Relaxed surfaces of BaZnGaF7 (P21/c)

Miller indices refer to the conventional cell with roughly a = 5.4 Å, b = 10.8 Å, c = 9.0 Å, beta = 95.0°. A slab's termination, or an adsorbate's site, needn't be the most stable one. Unless it was free, the lattice is the bulk crystal's, which may come from another functional.

A (12-2) slab (16 Ba, 112 F, 16 Ga and 16 Zn atoms), relaxed in r2SCAN:
160
Lattice="13.4575 0 0 5.47 12.981 0 0 0 31.0565" pbc="T T F"
F 4.378 5.653 8.394
F 15.173 5.948 8.674
F 8.679 6.684 9.179
Ga 3.02 4.953 9.431
F 4.031 3.409 9.498
Ba 6.678 5.186 9.615
F 11.059 8.056 9.847
F 2.145 1.49 10.001
F 13.513 9.623 9.97
F 15.1 4.252 10.514
F 10.712 5.487 10.545
Ba 13.353 6.75 10.504
F 6.009 7.494 10.552
F 15.72 8.359 10.589
F 16.014 11.173 10.586
Zn 3.931 1.639 10.681
Ga 9.707 7.048 10.671
F 5.858 1.729 10.868
F 8.087 3.348 10.875
F 3.706 5.932 10.884
F 8.745 8.751 10.949
Zn 4.099 7.929 10.97
F 4.947 9.681 11.025
Ga 14.798 9.981 11.25
F 12.763 2.268 11.252
Zn 6.889 9.142 11.322
F 9.24 12.716 11.421
Zn 1.18 2.433 11.466
F 7.033 11.126 11.502
F 8.342 6.199 11.726
Ba 11.256 10.158 11.737
F 5.784 4.19 11.816
F 13.687 11.393 11.893
F 3.138 2.617 12.155
Ga 6.888 2.686 12.185
Ba 10.612 3.272 12.316
F 12.629 4.968 12.291
F 10.772 7.557 12.258
F 13.644 8.747 12.304
F 1.254 0.581 12.537
F 8.144 1.336 12.487
Ba 17.831 11.723 12.562
Ga 8.023 12.182 12.748
F 14.898 6.123 12.829
F 15.877 9.93 12.802
F 4.035 7.614 12.922
F 11.536 12.379 13.034
F 6.481 8.901 13.234
F 9.076 10.697 13.169
F 14.532 3.473 13.41
F 5.665 2.203 13.538
F 7.797 3.803 13.498
Ba 3.793 4.7 13.497
Zn 13.529 12.541 13.511
Zn 8.1 5.823 13.737
F 12.142 1.25 13.829
Ga 13.643 5.08 13.843
F 10.051 5.337 13.793
F 6.147 6.293 13.772
F 15.513 12.666 13.83
F 3.409 0.263 14.092
F 6.813 11.632 14.138
F 8.815 7.631 14.215
F 12.744 6.723 14.281
Zn 10.788 7.133 14.26
Ga 5.297 7.92 14.314
Zn 5.341 0.45 14.535
F 13.212 10.738 14.546
F 11.06 9.205 14.551
F 9.878 2.219 14.717
Ba 15.04 8.281 14.689
F 4.395 9.544 14.73
F 12.382 4.086 14.807
F 7.308 0.542 15.047
Ga 10.911 0.746 15.181
F 14.886 5.462 15.249
F 3.081 2.875 15.268
F 4.075 6.88 15.318
Ba 1.066 1.189 15.403
F 17.645 12.297 15.409
F 10.746 11.661 15.648
F 5.388 4.097 15.738
Ba 8.398 9.788 15.653
F 8.035 5.515 15.807
F 6.383 8.102 15.788
Ga 12.01 10.231 15.875
F 15.614 10.435 16.009
F 10.539 6.891 16.25
F 5.068 1.433 16.326
F 13.044 8.758 16.34
Ba 7.881 2.696 16.368
F 9.71 0.239 16.511
F 11.862 1.772 16.505
Zn 17.58 10.527 16.521
Ga 4.167 3.057 16.742
F 14.107 3.346 16.842
Zn 12.134 3.844 16.796
F 10.177 4.254 16.775
F 8.121 12.326 16.918
F 6.055 10.714 16.964
Ga 9.279 5.897 17.214
F 10.779 9.727 17.227
F 12.878 11.292 17.226
F 3.316 4.684 17.284
Zn 14.822 5.154 17.32
F 12.87 5.64 17.263
F 3.799 8.774 17.518
Zn 14.862 11.417 17.546
Ba 5.67 6.277 17.559
F 15.124 7.174 17.558
F 8.389 7.504 17.647
F 2.983 2.076 17.823
F 0.388 0.28 17.888
F 16.856 11.579 18.022
F 5.429 3.363 18.135
F 8.023 4.854 18.227
F 7.044 1.047 18.255
Ga 6.911 11.776 18.309
F 8.209 10.395 18.52
Ba 10.56 12.235 18.495
F 14.777 9.641 18.57
Ba 12.309 7.705 18.74
F 9.278 2.23 18.753
F 12.15 3.42 18.799
F 10.293 6.009 18.766
Ga 16.033 8.291 18.872
F 6.325 8.36 18.902
F 3.68 6.787 19.24
F 14.704 12.565 19.164
Ba 11.665 0.819 19.32
F 14.579 4.778 19.331
Zn 8.283 8.544 19.591
F 5.694 11.242 19.635
F 7.901 12.832 19.554
Zn 2.574 1.835 19.734
Ga 8.123 0.996 19.807
F 10.158 8.709 19.804
F 4.516 1.296 20.031
F 14.177 2.226 20.107
Zn 5.365 3.048 20.087
F 5.758 5.045 20.173
F 14.834 7.629 20.182
F 17.063 9.248 20.188
Ga 13.214 3.929 20.385
Zn 5.532 9.338 20.375
F 7.201 2.618 20.467
F 3.454 3.482 20.504
F 12.209 5.49 20.511
F 7.821 6.725 20.543
F 12.378 12.785 20.471
Ba 9.569 4.227 20.553
F 9.409 1.354 21.086
F 7.319 9.487 21.055
F 11.862 2.921 21.21
Ba 2.786 5.791 21.442
Ga 6.443 6.024 21.625
F 5.433 7.568 21.559
F 14.242 4.292 21.878
F 7.749 5.028 22.382
F 5.086 5.324 22.663

A (10-2) slab (12 Ba, 84 F, 12 Ga and 12 Zn atoms), relaxed in r2SCAN:
120
Lattice="10.7924 0 0 0 13.4575 0 0 0 27.0052" pbc="T T F"
F 8.723 5.658 8.035
F 7.465 12.387 8.035
F 5.857 1.43 8.348
F 10.332 8.159 8.348
F 8.414 1.284 8.934
F 7.775 8.013 8.934
F 4.402 3.95 9.122
F 0.995 10.679 9.122
Ga 6.876 0.163 9.241
Ga 9.312 6.892 9.241
F 3.011 6.334 9.295
F 2.385 13.063 9.295
F 9.821 3.384 9.414
Ba 7.219 3.81 9.366
F 6.368 10.112 9.414
Ba 8.969 10.539 9.366
F 0.207 5.973 9.69
F 5.19 12.702 9.69
F 5.66 6.242 9.752
F 10.529 12.971 9.752
Zn 10.145 1.425 9.86
Zn 6.044 8.154 9.86
F 1.159 2.219 9.989
F 4.237 8.948 9.989
Zn 0.65 4.159 10.201
Zn 4.746 10.888 10.201
Ba 3.748 1.557 10.276
Ba 1.648 8.285 10.276
Ga 4.077 5.311 10.375
Ga 1.319 12.04 10.375
F 8.418 5.859 10.559
F 7.771 12.587 10.559
F 6.459 1.335 10.772
F 9.73 8.063 10.772
F 2.479 4.37 10.987
F 2.918 11.099 10.987
F 5.245 4.164 11.426
F 0.152 10.893 11.426
F 9.26 1.721 11.622
F 6.929 8.45 11.622
F 3.886 6.554 11.795
F 1.51 13.283 11.795
F 10.584 4.146 12.02
F 5.605 10.874 12.02
F 7.929 3.858 12.459
F 8.26 10.586 12.459
F 4.402 0.023 12.593
F 0.995 6.752 12.593
F 3.12 2.335 12.801
F 2.276 9.063 12.801
Ga 9.485 2.931 13.037
F 6.45 6.095 13.034
Ba 8.959 6.607 12.983
Ga 6.703 9.66 13.037
F 9.738 12.824 13.034
Ba 7.23 13.336 12.983
Zn 6.079 4.135 13.339
Zn 10.109 10.863 13.339
F 0.323 2.038 13.502
F 5.719 2.174 13.503
F 5.073 8.766 13.502
F 10.469 8.902 13.503
Zn 0.683 0.077 13.666
Zn 4.713 6.805 13.666
Ga 4.089 1.28 13.968
Ba 1.834 4.333 14.022
F 4.342 4.845 13.971
Ga 1.307 8.009 13.968
Ba 3.563 11.061 14.022
F 1.054 11.574 13.971
F 8.516 1.877 14.204
F 7.672 8.605 14.204
F 9.798 4.188 14.412
F 6.391 10.917 14.412
F 2.533 0.354 14.546
F 2.864 7.082 14.546
F 5.187 0.066 14.985
F 0.209 6.794 14.985
F 6.906 4.386 15.21
F 9.282 11.115 15.21
F 3.864 2.491 15.383
F 1.532 9.219 15.383
F 10.641 0.047 15.579
F 5.548 6.776 15.579
F 8.314 6.57 16.018
F 7.875 13.299 16.018
F 1.063 2.877 16.233
F 4.334 9.605 16.233
F 2.375 5.082 16.446
F 3.022 11.81 16.446
Ga 6.715 5.629 16.63
Ga 9.474 12.358 16.63
Ba 9.144 2.655 16.729
Ba 7.044 9.383 16.729
Zn 6.046 0.052 16.804
Zn 10.142 6.781 16.804
F 6.556 1.992 17.016
F 9.633 8.721 17.016
Zn 4.749 2.787 17.145
Zn 0.648 9.515 17.145
F 5.132 4.698 17.253
F 10.586 4.967 17.315
F 0.264 11.427 17.253
F 5.603 11.695 17.315
Ba 1.823 0.401 17.639
F 4.425 0.828 17.591
Ba 3.573 7.13 17.639
F 0.971 7.556 17.591
F 7.782 4.606 17.71
F 8.407 11.334 17.71
Ga 1.48 4.048 17.764
Ga 3.916 10.777 17.764
F 9.798 0.261 17.883
F 6.391 6.99 17.883
F 3.018 2.927 18.071
F 2.379 9.656 18.071
F 0.46 2.781 18.657
F 4.936 9.51 18.657
F 2.069 5.282 18.97
F 3.327 12.011 18.97

A (121) slab (16 Ba, 112 F, 16 Ga and 16 Zn atoms), relaxed in r2SCAN:
160
Lattice="10.92 0 0 -4.8529 13.982 0 0 0 29.504" pbc="T T F"
F -1.066 13.817 8.004
F 4.641 13.801 8.04
F -0.466 3.911 8.442
F 5.415 3.998 8.488
F 2.474 4.453 8.575
F 7.81 4.823 8.619
F 5.901 11.613 8.601
F -0.743 8.855 8.676
F 4.524 8.859 8.842
F 0.812 11.681 8.85
F 6.085 1.617 8.994
Ga 6.107 13.412 9.025
F 0.537 1.28 9.144
Ba 3.34 2.066 9.242
Ga 6.953 3.243 9.15
Zn -1.257 5.464 9.206
Zn -1.011 12.379 9.215
F 7.444 9.146 9.344
F 8.49 2.263 9.421
Ba 1.775 9.129 9.467
F -3.079 13.068 9.534
F 0.541 6.232 9.601
F 3.032 6.829 9.801
Zn 5.659 10.076 9.834
Ba 5.59 6.473 9.941
Ba 2.538 13.423 9.858
Zn -0.512 2.778 10.07
F -2.153 7.012 10.066
Ga 2.081 5.266 10.176
Ga -1.826 8.94 10.159
F -1.462 10.827 10.329
F 3.777 10.855 10.591
F 5.157 13.453 10.592
F -0.322 13.75 10.613
F 1.274 3.613 10.73
F 6.585 3.809 10.861
F -1.364 4.451 10.895
F 3.671 4.49 10.911
F -0.263 8.572 11.235
F 5.568 8.611 11.304
F 6.498 11.054 11.391
F 1.439 11.056 11.451
F 2.42 1.099 11.713
F 7.369 1.092 11.853
F -0.598 1.895 11.894
F 4.753 1.999 12.036
F 1.711 5.975 11.974
F 2.715 8.84 12.034
F -2.597 8.97 11.954
F 7.037 6.18 12.182
Ga 3.999 0.27 12.378
Ga 3.072 10.711 12.365
Zn 6.593 2.787 12.564
F 3.405 12.591 12.563
F -1.851 12.693 12.598
Ba -1.276 6.266 12.782
F 4.485 6.515 12.774
Zn 6.469 9.548 12.755
Ba -4.447 13.279 12.797
F 0.67 13.38 13.014
F 8.407 3.46 13.182
Ba -0.55 10.503 13.245
Ba 2.659 3.51 13.326
Zn 2.668 7.282 13.291
F 4.639 10.368 13.311
F 0.065 4.088 13.4
Zn 7.323 0.058 13.642
Ga 9.972 2.559 13.645
F 5.666 4.293 13.593
Ga 6.04 6.166 13.755
F 2.063 10.664 13.924
F 0.802 7.854 13.989
F 6.456 8.009 14.044
F -3.538 10.883 14.021
F 3.518 0.899 14.11
F 9.185 0.861 14.065
F 0.63 1.665 14.237
F 6.537 1.767 14.278
F 2.592 5.769 14.629
F 7.622 5.744 14.736
F -1.555 8.238 14.768
F 3.475 8.213 14.876
F -0.469 12.215 15.226
F 5.437 12.317 15.267
F -3.118 13.121 15.439
F 2.549 13.083 15.394
F 9.605 3.099 15.483
F -0.389 5.973 15.46
F 5.265 6.128 15.515
F 4.004 3.318 15.58
Ga 0.027 7.816 15.749
F 0.402 9.689 15.911
Ga -3.904 11.423 15.859
Zn -1.256 13.925 15.862
F 6.002 9.894 16.104
F 1.428 3.614 16.193
Zn 3.399 6.7 16.213
Ba 3.408 10.472 16.178
Ba 6.618 3.479 16.259
F -2.339 10.522 16.322
F 5.397 0.603 16.49
Ba 10.514 0.703 16.707
Zn -0.402 4.434 16.749
F 1.582 7.467 16.73
Ba 7.343 7.716 16.722
F 7.919 1.289 16.906
F 2.662 1.391 16.941
Zn -0.526 11.195 16.94
Ga 2.995 3.271 17.139
Ga 2.068 13.712 17.126
F -0.97 7.802 17.322
F 3.352 5.142 17.47
F 4.356 8.007 17.53
F 1.314 11.983 17.468
F 8.664 5.012 17.55
F 6.665 12.087 17.61
F -1.302 12.89 17.651
F 3.647 12.883 17.791
F -0.431 2.928 18.113
F 4.628 2.926 18.053
F 0.5 5.371 18.2
F 6.33 5.41 18.269
F 2.396 9.492 18.593
F 7.431 9.531 18.609
F -0.518 10.173 18.643
F 4.793 10.369 18.774
F 6.389 0.232 18.891
F 0.91 0.53 18.912
F 2.29 3.127 18.913
F 7.529 3.155 19.175
Ga 7.893 5.042 19.345
Ga 3.986 8.716 19.328
F 8.22 6.97 19.438
Zn 6.579 11.204 19.434
Ba 3.529 0.559 19.646
Ba 0.477 7.509 19.563
Zn 0.408 3.906 19.67
F 3.035 7.153 19.703
F 5.526 7.75 19.903
F 9.146 0.914 19.97
Ba 4.292 4.853 20.037
F -2.423 11.719 20.083
F -1.377 4.836 20.16
Zn 7.078 1.603 20.289
Zn 7.324 8.518 20.298
Ba 2.727 11.916 20.262
Ga -0.886 10.739 20.354
F 5.53 12.702 20.36
Ga -0.04 0.57 20.479
F -0.017 12.365 20.51
F 5.256 2.301 20.654
F 1.543 5.123 20.662
F 6.81 5.127 20.828
F 0.166 2.369 20.903
F -1.743 9.159 20.886
F 3.594 9.529 20.929
F 0.652 9.984 21.016
F 6.533 10.071 21.062
F 1.426 0.181 21.464
F 7.133 0.165 21.5

A (111) slab (12 Ba, 84 F, 12 Ga and 12 Zn atoms), relaxed in r2SCAN:
120
Lattice="10.92 0 0 3.0336 11.6718 0 0 0 28.5665" pbc="T T F"
F 7.175 4.995 7.998
F 1.598 4.984 8.074
F 4.427 5.588 8.469
Ba 9.641 5.371 8.765
Zn 2.613 6.365 8.88
F 7.376 0.279 9.139
F 10.334 0.778 9.14
F 4.722 1.139 9.092
F 2.349 0.283 9.176
F 6.528 7.317 9.241
F 11.765 7.343 9.18
Zn 6.59 1.973 9.43
Ga 6.069 5.557 9.377
F 8.436 2.787 9.584
F 10.962 3.36 9.646
F 5.649 3.663 9.754
F 3.434 7.877 9.81
Ba 2.587 2.987 9.922
F 9.361 7.755 9.886
Ga 6.914 11.426 10.05
Ga 9.945 2.004 10.453
F 11.41 9.685 10.543
F 5.984 9.901 10.492
Ba 3.297 10.423 10.532
F 8.465 10.558 10.499
F 7.607 5.327 10.58
F 2.578 5.441 10.643
Ga 10.988 7.848 10.83
Zn 10.342 11.316 11.036
F 5.239 5.993 11.121
F 10.673 5.933 11.161
F 6.479 1.47 11.339
F 9.117 0.606 11.448
F 0.612 1.436 11.381
F 3.539 0.813 11.517
Zn 3.457 6.843 11.697
Ba 7.337 7.941 11.706
F 9.592 3.209 11.935
F 12.553 7.775 11.886
F 3.999 3.405 12.126
F 9.967 8.282 12.324
F 4.349 8.513 12.4
Ba 6.594 3.747 12.637
F 1.441 3.885 12.576
Zn 10.567 4.837 12.81
F 10.302 10.978 13.042
F 4.767 11.062 13.145
F 7.405 10.192 13.17
F 13.327 10.229 13.2
F 8.719 5.631 13.275
F 3.407 5.713 13.358
Zn 3.556 0.319 13.457
Ga 2.994 3.861 13.623
F 5.362 1.151 13.852
F 7.94 1.831 13.88
F 6.344 6.22 13.889
Ba 10.547 1.25 14.02
F 2.607 2.022 14.019
F 11.4 6.185 14.034
Ga 3.989 9.552 14.022
Ga 6.932 0.427 14.544
F 10.44 3.794 14.533
F 8.313 7.957 14.547
Ba 11.293 8.729 14.546
F 4.576 3.759 14.677
F 2.98 8.149 14.686
F 5.558 8.828 14.714
Ga 7.926 6.118 14.943
Zn 7.364 9.661 15.11
F 7.513 4.266 15.208
F 2.201 4.348 15.291
F 9.187 10.589 15.422
F 11.546 11.422 15.366
F 6.548 11.459 15.396
F 3.652 10.673 15.524
Zn 11.273 5.142 15.756
Ba 4.326 6.232 15.93
F 9.479 6.095 15.99
F 6.571 1.466 16.167
F 0.953 1.698 16.243
F 6.921 6.574 16.441
F 12.248 6.77 16.631
F 9.287 2.205 16.681
Ba 3.583 2.038 16.861
Zn 7.463 3.136 16.869
F 7.381 9.166 17.049
F 12.723 9.373 17.119
F 4.441 8.509 17.227
F 10.308 8.543 17.186
F 5.681 3.986 17.445
F 11.167 4.046 17.406
Zn 3.612 10.335 17.53
Ga 10.852 2.131 17.737
F 8.342 4.539 17.924
F 10.43 0.294 18.024
F 3.313 4.652 17.986
Ba 10.656 11.228 18.035
F 4.936 0.079 18.074
Ga 11.895 7.975 18.114
F 5.489 11.093 18.068
Ga 7.039 10.226 18.517
Ba 8.333 6.992 18.645
F 1.559 2.224 18.681
F 7.486 2.102 18.757
F 5.271 6.316 18.813
F 10.878 6.619 18.921
F 2.484 7.192 18.982
Zn 4.33 8.006 19.137
Ga 4.851 4.422 19.19
F 4.392 2.662 19.326
F 10.075 2.637 19.386
F 11.506 9.201 19.427
F 3.544 9.7 19.428
F 8.571 9.696 19.391
F 6.198 8.841 19.475
Zn 8.307 3.615 19.687
Ba 1.279 4.609 19.801
F 6.493 4.391 20.097
F 9.322 4.996 20.493
F 3.745 4.985 20.569

A (100) slab (8 Ba, 56 F, 8 Ga and 8 Zn atoms), relaxed in r2SCAN:
80
Lattice="9.0527 0 0 0 10.7924 0 0 0 26.3604" pbc="T T F"
F 6.889 5.515 7.991
F 2.363 10.673 7.991
F 5.574 0.961 8.299
F 1.048 4.436 8.299
F 2.019 7.83 8.405
F 6.545 8.359 8.405
Zn 1.232 6.153 8.969
Zn 5.758 10.035 8.969
Ba 0.869 1.834 9.162
Ba 5.395 3.562 9.162
Ga 6.791 6.721 9.364
Ga 2.265 9.467 9.364
F 8.659 7.044 9.523
F 4.133 9.145 9.523
F 4.981 6.243 9.563
F 0.455 9.946 9.563
F 7.467 2.275 9.955
F 2.94 3.121 9.955
F 2.617 0.307 10.529
F 7.143 5.089 10.529
F 2.389 5.698 10.524
F 6.916 10.49 10.524
F 6.611 7.703 10.965
F 2.084 8.486 10.965
F 5.225 1.607 11.3
F 0.699 3.789 11.3
Ga 7.071 1.309 11.531
Ga 2.545 4.087 11.531
F 8.937 1.035 11.694
F 4.411 4.361 11.694
Ba 4.197 7.226 11.951
Ba 8.723 8.963 11.951
Zn 3.574 0.661 12.188
Zn 8.101 4.735 12.188
F 0.073 6.43 12.391
F 4.599 9.759 12.391
F 2.646 2.487 12.556
F 7.172 2.909 12.556
F 7.006 0.258 13.104
F 2.48 5.138 13.104
F 6.573 5.655 13.256
F 2.046 10.534 13.256
F 1.88 7.884 13.804
F 6.407 8.305 13.804
F 4.453 1.034 13.969
F 8.98 4.363 13.969
Zn 0.952 6.057 14.173
Zn 5.478 10.131 14.173
Ba 0.329 1.829 14.409
Ba 4.856 3.567 14.409
F 4.642 6.431 14.666
F 0.116 9.758 14.666
Ga 6.508 6.705 14.83
Ga 1.982 9.483 14.83
F 8.354 7.004 15.061
F 3.828 9.185 15.061
F 6.968 2.307 15.395
F 2.442 3.089 15.395
F 2.137 0.302 15.836
F 6.663 5.094 15.836
F 1.909 5.704 15.831
F 6.436 10.485 15.831
F 6.112 7.671 16.405
F 1.586 8.517 16.405
F 8.598 0.847 16.797
F 4.92 1.648 16.838
F 0.393 3.749 16.838
F 4.071 4.55 16.797
Ga 6.788 1.325 16.996
Ga 2.261 4.071 16.996
Ba 3.657 7.23 17.198
Ba 8.184 8.959 17.198
Zn 3.295 0.757 17.391
Zn 7.821 4.639 17.391
F 2.508 2.434 17.955
F 7.034 2.963 17.955
F 8.005 6.357 18.062
F 3.478 9.832 18.062
F 6.69 0.119 18.369
F 2.164 5.277 18.369

A (011) slab (8 Ba, 56 F, 8 Ga and 8 Zn atoms), relaxed in r2SCAN:
80
Lattice="5.3812 0 0 -0.7747 14.0651 0 0 0 30.4927" pbc="T T F"
F 1.315 9.091 8.087
F 0.117 11.822 8.187
F 2.783 11.419 8.311
Ga 1.279 10.699 9.038
F 1.887 0.597 9.129
Ba 3.815 13.538 9.214
F 2.808 3.114 9.826
F 0.166 2.362 10.008
Ba 0.929 7.428 9.997
F -0.184 9.782 9.966
F 2.414 9.561 10.374
F 1.423 12.019 10.464
Ga 1.813 1.658 10.644
Zn 4.337 3.834 10.694
F 0.572 4.949 10.938
F 3.447 5.782 11.038
F 3.424 0.901 11.236
F 4.088 12.07 11.26
Zn 3.93 10.118 11.476
F 0.836 0.29 11.629
F 4.489 8.04 11.931
Zn 0.493 12.373 12.171
F 1.79 2.672 12.256
F 1.884 7.531 12.342
F 4.511 3.377 12.551
F 0.258 10.424 12.583
Ga 3.482 6.658 12.74
Zn 0.881 4.297 12.927
F 3.022 10.251 13.292
F 2.08 12.798 13.308
F -0.293 5.901 13.434
F 2.496 5.254 13.548
Ba 4.231 1.078 13.742
F 4.664 12.587 13.905
F 3.484 7.574 14.409
Ba 0.725 8.736 14.439
Ga 3.089 11.688 14.505
F 1.54 0.95 14.733
F 0.485 3.48 14.818
F 3.094 2.99 15.207
F 1.512 11.075 15.286
F 4.121 10.585 15.675
F 3.067 13.115 15.759
Ga 1.517 2.377 15.988
Ba 3.882 5.329 16.054
F 1.122 6.492 16.084
F -0.057 1.478 16.588
Ba 0.375 12.987 16.751
F 2.111 8.811 16.945
F 4.899 8.164 17.058
F 2.526 1.267 17.185
F 1.585 3.814 17.201
Zn 3.726 9.769 17.566
Ga 1.124 7.407 17.753
F 4.349 3.641 17.909
F 0.096 10.688 17.942
F 2.722 6.534 18.151
F 2.817 11.394 18.236
Zn 4.113 1.693 18.322
F 0.118 6.025 18.562
F 3.771 13.775 18.864
Zn 0.677 3.947 19.016
F 0.518 1.995 19.233
F 1.183 13.164 19.256
F 1.159 8.283 19.454
F 4.034 9.117 19.555
Zn 0.269 10.231 19.799
Ga 2.794 12.407 19.849
F 3.184 2.046 20.028
F 2.192 4.504 20.118
F 4.791 4.284 20.527
Ba 3.677 6.637 20.496
F 4.44 11.704 20.485
F 1.798 10.952 20.667
Ba 0.792 0.527 21.279
F 2.72 13.469 21.364
Ga 3.328 3.366 21.454
F 1.824 2.646 22.182
F 4.489 2.243 22.306
F 3.292 4.974 22.405

A (102) slab (16 Ba, 112 F, 16 Ga and 16 Zn atoms), relaxed in r2SCAN:
160
Lattice="10.7924 0 0 0 14.6444 0 0 0 30.5074" pbc="T T F"
F 3.552 4.83 8.358
F 1.844 12.152 8.358
F 3.034 1.981 8.469
F 2.362 9.304 8.469
F 5.672 2.926 8.688
F 10.516 10.248 8.688
F 4.897 7.212 9.21
F 0.499 14.534 9.21
Ga 3.981 3.323 9.294
Ga 1.415 10.645 9.294
Ba 2.245 6.94 9.507
Ba 3.152 14.263 9.507
F 6.25 0.005 9.794
F 9.939 7.327 9.794
F 10.545 4.793 10.095
F 5.644 12.115 10.095
F 7.822 5.459 10.223
Zn 6.016 6.131 10.169
F 8.367 12.781 10.223
Zn 10.172 13.453 10.169
F 2.384 3.873 10.357
F 3.013 11.195 10.357
F 5.047 4.492 10.614
F 0.349 11.814 10.614
F 4.28 2.111 10.792
Zn 0.631 3.123 10.764
F 1.117 9.433 10.792
Zn 4.765 10.445 10.764
Ba 6.994 2.403 10.899
Ba 9.195 9.725 10.899
Ga 9.526 6.05 11.075
Ga 6.663 13.372 11.075
F 1.551 1.396 11.279
F 9.683 2.448 11.287
F 3.845 8.718 11.279
F 6.505 9.77 11.287
F 3.179 6.227 11.822
F 2.217 13.55 11.822
F 7.666 0.041 11.965
F 0.333 6.609 12.012
F 5.771 6.887 11.978
F 8.522 7.363 11.965
F 5.063 13.931 12.012
F 10.418 14.209 11.978
F 9.079 4.851 12.487
F 7.109 12.173 12.487
F 0.904 3.774 12.62
F 4.492 11.096 12.62
Ga 1.262 0.227 12.725
Ga 4.134 7.549 12.725
Ba 3.528 3.801 12.949
Ba 1.868 11.123 12.949
F 6.323 4.129 13.104
F 9.865 11.452 13.104
Zn 9.957 3.192 13.307
Zn 6.231 10.514 13.307
F 5.603 1.747 13.442
F 10.585 9.07 13.442
F 2.87 0.864 13.531
F 2.526 8.186 13.531
F 8.214 2.274 13.629
F 7.975 9.596 13.629
F 0.164 1.4 13.734
F 5.232 8.723 13.734
Zn 0.681 7.24 13.856
Zn 4.716 14.562 13.856
F 4.406 6.348 14.16
Ba 7.272 6.64 14.214
F 0.99 13.67 14.16
Ba 8.917 13.963 14.214
Ga 6.634 2.924 14.543
Ga 9.555 10.246 14.543
F 1.654 5.592 14.584
F 3.743 12.914 14.584
F 9.796 6.666 14.748
F 6.393 13.988 14.748
F 2.252 3.071 15.161
F 10.406 3.789 15.177
F 3.144 10.393 15.161
F 5.782 11.111 15.177
F 5.01 3.534 15.331
F 7.649 4.252 15.346
F 0.386 10.856 15.331
F 8.54 11.574 15.346
F 4.4 0.656 15.759
F 0.996 7.979 15.759
F 7.05 1.73 15.924
F 9.139 9.052 15.924
Ga 1.237 4.399 15.964
Ga 4.159 11.721 15.964
Ba 1.876 0.682 16.293
F 9.803 0.975 16.348
Ba 3.521 8.004 16.293
F 6.386 8.297 16.348
Zn 6.077 0.082 16.651
Zn 10.112 7.404 16.651
F 5.561 5.922 16.774
F 10.628 13.244 16.774
F 2.818 5.048 16.878
F 2.578 12.37 16.878
F 8.266 6.458 16.976
F 7.922 13.78 16.976
F 0.207 5.575 17.066
F 5.189 12.897 17.066
Zn 4.561 4.131 17.2
Zn 0.835 11.453 17.2
F 0.927 3.193 17.403
F 4.469 10.515 17.403
Ba 8.924 3.521 17.559
Ba 7.264 10.844 17.559
Ga 6.659 7.095 17.783
Ga 9.53 14.417 17.783
F 6.3 3.549 17.887
F 9.888 10.871 17.887
F 3.683 2.471 18.02
F 1.713 9.794 18.02
F 0.375 0.435 18.529
F 5.729 0.713 18.495
F 2.27 7.282 18.542
F 5.021 7.757 18.529
F 10.459 8.035 18.495
F 3.126 14.604 18.542
F 8.575 1.095 18.686
F 7.613 8.417 18.686
F 4.287 4.875 19.221
F 6.947 5.926 19.228
F 1.109 12.197 19.221
F 9.241 13.248 19.228
Ga 4.129 1.272 19.432
Ga 1.267 8.594 19.432
Ba 1.597 4.919 19.608
Ba 3.799 12.242 19.608
Zn 6.027 4.199 19.743
F 9.676 5.211 19.715
Zn 10.161 11.522 19.743
F 6.513 12.534 19.715
F 10.443 2.83 19.893
F 5.745 10.153 19.893
F 7.78 3.449 20.15
F 8.409 10.771 20.15
Zn 0.62 1.191 20.338
F 2.426 1.864 20.284
Zn 4.776 8.513 20.338
F 2.97 9.186 20.284
F 5.149 2.53 20.413
F 0.247 9.852 20.413
F 0.854 7.318 20.714
F 4.542 14.64 20.714
Ba 7.641 0.382 21.001
Ba 8.548 7.704 21.001
Ga 9.377 3.999 21.213
Ga 6.812 11.321 21.213
F 10.293 0.11 21.297
F 5.895 7.433 21.297
F 0.276 4.396 21.82
F 5.12 11.718 21.82
F 8.43 5.341 22.038
F 7.758 12.663 22.038
F 8.948 2.492 22.149
F 7.24 9.814 22.149
